Relaxed surfaces of Ag2SrSiS4 (I-42m)

Miller indices refer to the conventional cell with roughly a = 6.7 Å, c = 7.6 Å. A slab's termination, or an adsorbate's site, needn't be the most stable one. Unless it was free, the lattice is the bulk crystal's, which may come from another functional.

A (100) slab (8 Ag, 16 S, 4 Si and 4 Sr atoms), relaxed in r2SCAN+rVV10 with the first 12 atoms held:
32
Lattice="6.757 0 0 0 7.5477 0 0 0 28.0352" pbc="T T F"
Si 3.378 0 12.328
Ag 0 1.887 12.328
Sr 3.378 3.774 12.328
Ag 0 5.661 12.328
S 2.129 1.183 13.578
S 4.628 6.365 13.578
S 5.507 2.591 14.457
S 1.25 4.957 14.457
Sr 0 0 15.707
Ag 3.378 1.887 15.707
Si 0 3.774 15.707
Ag 3.378 5.661 15.707
S 5.657 2.375 7.643
S 1.1 5.173 7.643
Si 0 3.774 8.79
Ag 3.55 2.371 8.938
Ag 3.207 5.177 8.938
Sr 0 0 9.188
S 1.35 2.644 10.086
S 5.407 4.904 10.086
S 4.635 1.195 11.104
S 2.122 6.353 11.104
S 1.257 2.579 16.931
S 5.5 4.969 16.931
S 4.728 1.13 17.949
S 2.029 6.418 17.949
Sr 3.378 3.774 18.847
Ag 0.171 1.403 19.097
Ag 6.586 6.145 19.097
Si 3.378 0 19.245
S 2.278 1.399 20.392
S 4.479 6.149 20.392

A (001) slab (6 Ag, 12 S, 3 Si and 3 Sr atoms), relaxed in r2SCAN+rVV10 with the first 10 atoms held:
24
Lattice="6.757 0 0 0 6.757 0 0 0 26.7216" pbc="T T F"
Ag 3.378 0 11.474
Ag 0 3.378 11.474
S 1.25 1.25 12.178
S 5.507 5.507 12.178
Si 0 0 13.361
Sr 3.378 3.378 13.361
S 5.507 1.25 14.544
S 1.25 5.507 14.544
Ag 3.378 0 15.248
Ag 0 3.378 15.248
S 2.032 2.117 8.338
S 4.725 4.64 8.338
Ag 0 3.378 8.425
Si 3.378 3.378 9.423
Sr 0 0 9.722
S 4.597 2.11 10.684
S 2.16 4.647 10.684
S 2.16 2.11 16.037
S 4.597 4.647 16.037
Sr 0 0 17
Si 3.378 3.378 17.299
Ag 0 3.378 18.297
S 4.725 2.117 18.383
S 2.032 4.64 18.383

A (101) slab (12 Ag, 24 S, 6 Si and 6 Sr atoms), relaxed in r2SCAN+rVV10 with the first 18 atoms held:
48
Lattice="6.757 0 0 0 10.1304 0 0 0 30.503" pbc="T T F"
Sr 3.378 0.558 12.734
Sr 0 5.623 12.734
S 2.129 3.322 13.531
S 5.507 8.387 13.531
Ag 0 1.964 13.993
Ag 3.378 7.029 13.993
S 1.25 0.02 15.109
S 4.628 5.085 15.109
Si 3.378 3.37 15.251
Si 0 8.435 15.251
S 4.628 1.655 15.394
S 1.25 6.72 15.394
Ag 0 4.776 16.51
Ag 3.378 9.841 16.51
S 2.129 3.418 16.972
S 5.507 8.483 16.972
Sr 0 1.117 17.769
Sr 3.378 6.182 17.769
S 5.727 2.671 8.347
S 2.142 7.986 8.341
Sr 0.04 10.056 8.257
Ag 0.208 6.818 9.318
Ag 3.589 2.022 9.419
Si 3.395 7.886 10.072
S 4.617 9.655 10.124
Si 0.055 2.875 10.165
S 1.253 4.603 10.164
S 4.731 6.245 10.156
S 1.439 1.225 10.378
Ag 3.474 4.26 11.312
Ag 6.749 9.073 11.393
S 2.172 7.889 11.846
S 5.498 2.81 11.867
S 2.12 8.995 18.636
S 5.55 3.916 18.657
Ag 3.371 2.733 19.11
Ag 0.096 7.545 19.191
S 4.817 0.45 20.125
S 1.352 5.56 20.347
S 4.632 7.202 20.339
Si 3.433 8.93 20.338
S 1.238 2.15 20.379
Si 0.017 3.919 20.431
Ag 0.21 9.783 21.084
Ag 3.586 4.987 21.185
Sr 3.418 1.75 22.246
S 5.521 3.819 22.162
S 2.349 9.134 22.156
